Relaxed structures: P-3m1 Ni2In3(01-11) on I4/mmm Ca4Bi2O(001)

3 cells of Ni2In3(01-11) on 4 of Ca4Bi2O(001), with [1-101] along [010]; the film is strained by +2.9% and +1.7% in the plane and −1.5% along its normal. The learned potential PET-MAD placed the film on the substrate, for up to three pairs of terminations. DFT then relaxed up to 6 Å on each side of the interface, with the rest of the substrate held and the rest of the film rigid, and the same atoms of each slab alone.

The interface (24 Bi, 48 Ca, 36 In, 24 Ni and 12 O atoms), relaxed in r2SCAN+rVV10:
144
Lattice="9.4436 0 0 0 9.4436 0 0 0 48" pbc="T T F"
Ca 4.719 0 6.772
Ca 9.441 0 6.772
Ca 4.719 4.722 6.772
Ca 9.441 4.722 6.772
Bi 2.355 2.361 6.915
Bi 7.077 2.361 6.915
Bi 2.355 7.083 6.915
Bi 7.077 7.083 6.915
O 4.721 4.72 9.233
O 9.442 4.72 9.233
O 4.721 9.442 9.233
O 9.442 9.442 9.233
Ca 2.358 -0.001 9.297
Ca 7.08 -0.001 9.297
Ca 0 2.36 9.298
Ca 4.721 2.36 9.298
Ca 2.358 4.721 9.297
Ca 7.08 4.721 9.297
Ca 0 7.082 9.298
Ca 4.721 7.082 9.298
Bi 2.361 2.361 11.616
Bi 7.083 2.361 11.616
Bi 2.361 7.083 11.616
Bi 7.083 7.083 11.616
Ca 0 0 11.988
Ca 4.722 0 11.988
Ca 0 4.722 11.988
Ca 4.722 4.722 11.988
Ca 2.361 2.361 14.846
Ca 7.083 2.361 14.846
Ca 2.361 7.083 14.846
Ca 7.083 7.083 14.846
Bi 0 0 15.217
Bi 4.722 0 15.217
Bi 0 4.722 15.217
Bi 4.722 4.722 15.217
Ca 2.361 0 17.533
Ca 7.083 0 17.533
Ca 0 2.361 17.533
O 2.361 2.361 17.533
Ca 4.722 2.361 17.533
O 7.083 2.361 17.533
Ca 2.361 4.722 17.533
Ca 7.083 4.722 17.533
Ca 0 7.083 17.533
O 2.361 7.083 17.533
Ca 4.722 7.083 17.533
O 7.083 7.083 17.533
Bi 0 0 19.849
Bi 4.722 0 19.849
Bi 0 4.722 19.849
Bi 4.722 4.722 19.849
Ca 2.361 2.361 20.221
Ca 7.083 2.361 20.221
Ca 2.361 7.083 20.221
Ca 7.083 7.083 20.221
Ca 0 0 23.079
Ca 4.722 0 23.079
Ca 0 4.722 23.079
Ca 4.722 4.722 23.079
Bi 2.361 2.361 23.45
Bi 7.083 2.361 23.45
Bi 2.361 7.083 23.45
Bi 7.083 7.083 23.45
O 9.435 0.009 25.51
O 4.713 4.73 25.514
Ca 2.325 0.016 25.709
Ca 4.705 2.396 25.709
Ca 4.733 7.047 25.664
O 4.737 9.428 25.703
Ca 7.119 9.432 25.664
Ca 0.008 2.339 25.767
O 0.02 4.702 25.83
Ca 2.382 4.713 25.766
Ca 7.067 4.722 25.781
Ca -0.001 7.099 25.781
Bi 7.09 7.075 28.038
Bi 2.419 2.301 28.081
Bi 6.965 2.371 28.122
Bi 2.351 7.2 28.122
Ca 4.811 9.354 28.14
Ca 0.085 4.638 28.481
Ca 9.201 0.083 28.846
Ca 4.638 4.956 28.837
In 3.647 1.076 30.712
Ni 6.429 1.445 30.818
In 7.027 4.104 30.809
In 0.621 7.139 30.811
Ni 3.278 7.738 30.819
In 5.933 8.234 31.082
Ni 0.118 4.605 31.292
In 9.019 2.064 31.455
In 2.661 5.147 31.452
Ni 5.178 5.782 31.935
Ni 8.386 8.989 31.935
Ni 2.011 2.712 32.136
In 4.793 3.091 32.356
In 1.632 9.375 32.356
In 7.911 6.256 32.469
In 6.775 1.022 33.406
In 3.7 7.391 33.406
In 0.583 4.141 33.778
Ni 6.389 7.777 33.835
Ni 0.176 1.411 33.967
Ni 3.312 4.547 33.967
In 2.732 1.99 34.479
In 5.817 5.215 34.454
In 8.951 8.349 34.454
Ni 5.256 2.642 35.038
Ni 2.08 8.911 35.038
Ni 8.39 5.776 35.082
In 7.943 2.943 35.406
In 1.78 6.224 35.406
In 4.866 9.3 35.39
In 0.564 1.009 36.557
In 3.712 4.157 36.557
In 6.86 7.305 36.557
Ni 3.332 1.393 36.906
Ni 6.48 4.541 36.906
Ni 0.184 7.689 36.906
In 5.87 2.001 37.507
In 9.018 5.149 37.507
In 2.722 8.297 37.507
Ni 8.447 2.574 38.036
Ni 2.151 5.722 38.036
Ni 5.299 8.87 38.036
In 1.734 2.988 38.373
In 4.882 6.136 38.373
In 8.03 9.283 38.373
In 3.806 0.916 39.581
In 6.954 4.064 39.581
In 0.658 7.212 39.581
Ni 6.553 1.319 39.941
Ni 0.257 4.467 39.941
Ni 3.405 7.615 39.941
In 8.997 2.021 40.697
In 2.701 5.169 40.697
In 5.849 8.317 40.697
Ni 2.171 2.554 40.852
Ni 5.319 5.702 40.852
Ni 8.467 8.85 40.852
In 4.785 3.086 41.285
In 7.933 6.234 41.285
In 1.637 9.382 41.285

The strained slab of P-3m1 Ni2In3(01-11) alone (36 In and 24 Ni atoms), relaxed in r2SCAN+rVV10:
60
Lattice="9.4436 0 0 0 9.4436 0 0 0 24" pbc="T T F"
In 3.834 0.889 6.745
In 6.983 4.035 6.745
In 0.686 7.185 6.746
Ni 6.461 1.41 7.119
Ni 0.165 4.558 7.119
Ni 3.313 7.705 7.12
In 9.067 1.952 7.268
In 2.77 5.1 7.269
In 5.918 8.248 7.268
Ni 2.067 2.655 8.044
Ni 5.215 5.804 8.044
Ni 8.363 8.951 8.044
In 4.795 3.075 8.383
In 7.942 6.222 8.383
In 1.648 9.37 8.385
In 6.871 0.998 9.591
In 0.575 4.146 9.591
In 3.723 7.293 9.592
Ni 0.17 1.403 9.941
Ni 3.317 4.551 9.941
Ni 6.465 7.699 9.941
In 2.729 1.992 10.468
In 5.877 5.139 10.468
In 9.025 8.287 10.467
Ni 5.266 2.602 11.084
Ni 8.415 5.75 11.084
Ni 2.118 8.898 11.084
In 8.036 2.98 11.434
In 1.74 6.128 11.434
In 4.889 9.276 11.434
In 0.593 0.978 12.577
In 3.74 4.126 12.577
In 6.888 7.274 12.577
Ni 3.361 1.361 12.926
Ni 6.509 4.509 12.926
Ni 0.213 7.657 12.926
In 5.899 1.97 13.526
In 9.046 5.118 13.526
In 2.751 8.265 13.526
Ni 8.475 2.543 14.056
Ni 2.179 5.691 14.056
Ni 5.327 8.839 14.056
In 1.763 2.956 14.392
In 4.91 6.104 14.392
In 8.058 9.252 14.392
In 3.834 0.885 15.601
In 6.982 4.033 15.601
In 0.686 7.181 15.601
Ni 6.581 1.288 15.961
Ni 0.285 4.436 15.961
Ni 3.433 7.583 15.961
In 9.026 1.989 16.717
In 2.73 5.137 16.717
In 5.878 8.285 16.717
Ni 2.199 2.522 16.872
Ni 5.347 5.67 16.872
Ni 8.495 8.818 16.872
In 4.813 3.055 17.305
In 7.961 6.203 17.305
In 1.665 9.351 17.305
